Relaxed surfaces of Sc2Mg3Sn3 (P63/mcm)

Miller indices refer to the conventional cell with roughly a = 8.2 Å, c = 6.4 Å. A slab's termination, or an adsorbate's site, needn't be the most stable one. Unless it was free, the lattice is the bulk crystal's, which may come from another functional.

A (10-12) slab with H added as an adsorbate (1 H, 18 Mg, 12 Sc and 18 Sn atoms), relaxed in RPBE with the first 26 atoms held:
49
Lattice="8.4153 0 0 0 15.9679 0 0 0 23.146" pbc="T T F"
Sn 1.68 6.102 6.234
Sn 2.528 14.085 6.234
Sc 4.249 0.437 6.934
Sc 8.374 8.421 6.934
Sn 5.174 3.247 7.06
Sn 7.449 11.231 7.06
Mg 7.52 5.009 7.205
Mg 5.103 12.993 7.205
Mg 2.058 3.525 7.715
Mg 2.15 11.509 7.715
Sc 4.21 5.974 7.829
Sc 8.413 13.958 7.829
Sn 1.618 0.635 8.318
Sn 2.59 8.619 8.318
Mg 7.381 1.969 8.519
Mg 5.242 9.952 8.519
Sn 6.67 7.291 9.044
Sn 5.953 15.275 9.044
Mg 1.025 6.377 9.533
Mg 3.183 14.361 9.533
Sc 4.139 1.783 9.847
Sc 0.069 9.767 9.847
Sn 3.23 4.66 10.323
Mg 6.246 4.66 10.323
Sn 0.978 12.644 10.323
Mg 6.377 12.644 10.323
Sc 4.134 7.555 10.777
Sc 0.098 15.502 10.855
Mg 3.174 10.912 11.117
Mg 1.031 2.999 11.16
Sn 6.716 1.984 11.327
Sn 5.957 10.019 11.609
Mg 7.4 7.35 12.145
Mg 5.168 15.376 12.165
Sn 2.478 0.766 12.442
Sn 1.62 8.665 12.356
Sc 8.379 11.389 12.823
Mg 2.134 5.717 12.95
Mg 2.152 13.78 12.947
Sc 4.475 3.153 12.991
Mg 5.073 12.31 13.43
Mg 7.496 4.231 13.536
Sn 5.185 6.04 13.502
Sn 7.41 14.116 13.588
Sc 4.268 8.853 13.703
Sc 7.894 1.126 13.8
H 6.346 2.562 14.21
Sn 1.728 3.068 14.411
Sn 2.499 11.157 14.394

A (10-12) slab with H added as an adsorbate (1 H, 18 Mg, 12 Sc and 18 Sn atoms), relaxed in RPBE with the first 26 atoms held:
49
Lattice="8.4153 0 0 0 15.9679 0 0 0 23.146" pbc="T T F"
Sn 1.68 6.102 6.234
Sn 2.528 14.085 6.234
Sc 4.249 0.437 6.934
Sc 8.374 8.421 6.934
Sn 5.174 3.247 7.06
Sn 7.449 11.231 7.06
Mg 7.52 5.009 7.205
Mg 5.103 12.993 7.205
Mg 2.058 3.525 7.715
Mg 2.15 11.509 7.715
Sc 4.21 5.974 7.829
Sc 8.413 13.958 7.829
Sn 1.618 0.635 8.318
Sn 2.59 8.619 8.318
Mg 7.381 1.969 8.519
Mg 5.242 9.952 8.519
Sn 6.67 7.291 9.044
Sn 5.953 15.275 9.044
Mg 1.025 6.377 9.533
Mg 3.183 14.361 9.533
Sc 4.139 1.783 9.847
Sc 0.069 9.767 9.847
Sn 3.23 4.66 10.323
Mg 6.246 4.66 10.323
Sn 0.978 12.644 10.323
Mg 6.377 12.644 10.323
Sc 4.12 7.542 10.772
Sc 0.035 15.496 10.87
Mg 1.047 2.965 11.044
Mg 3.154 10.878 11.094
Sn 6.725 2.023 11.342
Sn 5.935 10.005 11.604
Mg 7.359 7.355 12.136
Sn 2.385 0.742 12.425
Sn 1.607 8.647 12.357
Mg 5.124 15.68 12.672
Sc 8.354 11.364 12.811
Mg 2.145 5.686 12.937
Mg 2.151 13.755 12.937
Sc 4.445 3.024 13.018
Mg 7.606 4.335 13.315
Mg 5.039 12.305 13.416
Sn 5.177 5.963 13.538
Sn 7.394 14.065 13.563
Sc 4.263 8.803 13.697
Sc 7.792 1.058 13.834
H 5.691 1.463 14.021
Sn 1.659 3.031 14.407
Sn 2.481 11.111 14.384

A (10-12) slab with H added as an adsorbate (1 H, 18 Mg, 12 Sc and 18 Sn atoms), relaxed in RPBE with the first 26 atoms held:
49
Lattice="8.4153 0 0 0 15.9679 0 0 0 23.146" pbc="T T F"
Sn 1.68 6.102 6.234
Sn 2.528 14.085 6.234
Sc 4.249 0.437 6.934
Sc 8.374 8.421 6.934
Sn 5.174 3.247 7.06
Sn 7.449 11.231 7.06
Mg 7.52 5.009 7.205
Mg 5.103 12.993 7.205
Mg 2.058 3.525 7.715
Mg 2.15 11.509 7.715
Sc 4.21 5.974 7.829
Sc 8.413 13.958 7.829
Sn 1.618 0.635 8.318
Sn 2.59 8.619 8.318
Mg 7.381 1.969 8.519
Mg 5.242 9.952 8.519
Sn 6.67 7.291 9.044
Sn 5.953 15.275 9.044
Mg 1.025 6.377 9.533
Mg 3.183 14.361 9.533
Sc 4.139 1.783 9.847
Sc 0.069 9.767 9.847
Sn 3.23 4.66 10.323
Mg 6.246 4.66 10.323
Sn 0.978 12.644 10.323
Mg 6.377 12.644 10.323
Sc 4.125 7.571 10.79
Sc 0.06 15.513 10.815
Mg 1.019 2.854 10.87
Mg 3.199 10.967 11.138
Sn 5.958 10.029 11.624
Sn 6.703 2.062 11.673
Mg 7.356 7.363 12.144
Mg 5.311 15.333 12.122
Sn 2.665 0.597 12.211
Sn 1.607 8.722 12.335
Sc 0.004 11.376 12.833
Sc 4.101 3.299 12.861
Mg 2.039 5.838 12.92
Mg 2.167 13.763 12.928
Mg 7.466 4.329 13.506
Mg 5.152 12.317 13.498
Sn 5.111 6.047 13.552
Sn 7.512 14.124 13.647
Sc 0.184 1.004 13.708
Sc 4.241 8.88 13.714
Sn 2.54 11.21 14.424
Sn 1.586 3.473 14.672
H 1.658 4.381 16.179

A (10-12) slab with N added as an adsorbate (18 Mg, 1 N, 12 Sc and 18 Sn atoms), relaxed in RPBE with the first 26 atoms held:
49
Lattice="8.4153 0 0 0 15.9679 0 0 0 23.146" pbc="T T F"
Sn 1.68 6.102 6.234
Sn 2.528 14.085 6.234
Sc 4.249 0.437 6.934
Sc 8.374 8.421 6.934
Sn 5.174 3.247 7.06
Sn 7.449 11.231 7.06
Mg 7.52 5.009 7.205
Mg 5.103 12.993 7.205
Mg 2.058 3.525 7.715
Mg 2.15 11.509 7.715
Sc 4.21 5.974 7.829
Sc 8.413 13.958 7.829
Sn 1.618 0.635 8.318
Sn 2.59 8.619 8.318
Mg 7.381 1.969 8.519
Mg 5.242 9.952 8.519
Sn 6.67 7.291 9.044
Sn 5.953 15.275 9.044
Mg 1.025 6.377 9.533
Mg 3.183 14.361 9.533
Sc 4.139 1.783 9.847
Sc 0.069 9.767 9.847
Sn 3.23 4.66 10.323
Mg 6.246 4.66 10.323
Sn 0.978 12.644 10.323
Mg 6.377 12.644 10.323
Sc 4.111 7.55 10.783
Sc 0.068 15.522 10.897
Mg 1.022 2.989 11.136
Mg 3.136 10.891 11.133
Sn 6.695 1.923 11.359
Sn 5.924 10.022 11.582
Mg 7.366 7.363 12.143
Mg 5.132 15.333 12.186
Sn 2.475 0.743 12.425
Sn 1.593 8.646 12.379
Sc 8.349 11.364 12.812
Mg 2.154 5.681 12.957
Mg 2.11 13.771 12.959
Sc 4.525 3.108 13.085
Sn 5.178 6.076 13.506
Mg 5.041 12.276 13.453
Mg 7.461 4.21 13.621
Sn 7.366 14.049 13.595
N 6.326 2.407 13.737
Sc 4.252 8.86 13.698
Sc 7.81 1.114 13.951
Sn 1.73 3.033 14.432
Sn 2.459 11.136 14.408

A (10-12) slab (18 Mg, 12 Sc and 18 Sn atoms), relaxed in RPBE with the first 26 atoms held:
48
Lattice="8.4153 0 0 0 15.9679 0 0 0 23.146" pbc="T T F"
Sn 1.68 6.102 6.234
Sn 2.528 14.085 6.234
Sc 4.249 0.437 6.934
Sc 8.374 8.421 6.934
Sn 5.174 3.247 7.06
Sn 7.449 11.231 7.06
Mg 7.52 5.009 7.205
Mg 5.103 12.993 7.205
Mg 2.058 3.525 7.715
Mg 2.15 11.509 7.715
Sc 4.21 5.974 7.829
Sc 8.413 13.958 7.829
Sn 1.618 0.635 8.318
Sn 2.59 8.619 8.318
Mg 7.381 1.969 8.519
Mg 5.242 9.952 8.519
Sn 6.67 7.291 9.044
Sn 5.953 15.275 9.044
Mg 1.025 6.377 9.533
Mg 3.183 14.361 9.533
Sc 4.139 1.783 9.847
Sc 0.069 9.767 9.847
Sn 3.23 4.66 10.323
Mg 6.246 4.66 10.323
Sn 0.978 12.644 10.323
Mg 6.377 12.644 10.323
Sc 4.135 7.539 10.8
Sc 0.071 15.528 10.799
Mg 1.013 2.959 11.106
Mg 3.19 10.937 11.114
Sn 6.667 2.027 11.61
Sn 5.957 10.013 11.608
Mg 7.389 7.348 12.135
Mg 5.231 15.333 12.136
Sn 2.582 0.719 12.333
Sn 1.624 8.692 12.325
Sc 4.222 3.356 12.815
Sc 8.412 11.335 12.819
Mg 2.053 5.796 12.922
Mg 2.154 13.784 12.924
Mg 7.519 4.307 13.446
Mg 5.105 12.295 13.446
Sn 5.176 6.074 13.593
Sn 7.449 14.056 13.587
Sc 8.368 0.896 13.711
Sc 4.252 8.887 13.711
Sn 1.693 3.21 14.408
Sn 2.525 11.205 14.406
